Relaxed structures from a DFT study of perovskite SrZrO3; (001) film at +1% biaxial strain

They can include metastable forms, forms that only their symmetry keeps from distorting, and reference structures, such as a clean host or a free molecule. Many lattices were held, and may come from another functional. Learned potentials proposed many of the starting structures, and made any amorphous part.

A crystal, started in the perovskite structure (SrZrO3), loosely relaxed in PBEsol while clamped as a (001) film:
{"group": "P2_1/m", "cell": {"a": 5.765, "b": 8.261, "c": 5.826, "beta": 90.9}, "sites": [["O", "2e", 0.0735, 0.75, 0.5237], ["O", "2e", 0.426, 0.75, 0.0156], ["O", "4f", 0.2123, 0.0421, 0.7873], ["O", "4f", 0.2874, 0.037, 0.2872], ["Sr", "2e", 0.0081, 0.25, 0.0318], ["Sr", "2e", 0.4933, 0.25, 0.5326], ["Zr", "2b", 0.5, 0, 0], ["Zr", "2c", 0, 0, 0.5]]}

A crystal, started in the perovskite structure (SrZrO3), relaxed in PBEsol while clamped as a (001) film:
{"group": "Pnma", "cell": {"a": 5.841, "b": 8.116, "c": 5.841}, "sites": [["O", "4c", 0.0199, 0.25, 0.9201], ["O", "8d", 0.2183, 0.0418, 0.2812], ["Sr", "4c", 0.03, 0.75, 0.5072], ["Zr", "4a", 0, 0, 0]]}

A crystal, started in the perovskite structure (SrZrO3), relaxed in r2SCAN+rVV10 while clamped as a (001) film:
{"group": "Pnma", "cell": {"a": 5.856, "b": 8.139, "c": 5.856}, "sites": [["O", "4c", 0.0183, 0.25, 0.9221], ["O", "8d", 0.2187, 0.0405, 0.281], ["Sr", "4c", 0.0282, 0.75, 0.5064], ["Zr", "4a", 0, 0, 0]]}

A crystal, started in the perovskite structure (SrZrO3), relaxed in LDA while clamped as a (001) film:
{"group": "Pnma", "cell": {"a": 5.792, "b": 8.044, "c": 5.792}, "sites": [["O", "4c", 0.0216, 0.25, 0.9171], ["O", "8d", 0.217, 0.0434, 0.2826], ["Sr", "4c", 0.0323, 0.75, 0.5078], ["Zr", "4a", 0, 0, 0]]}
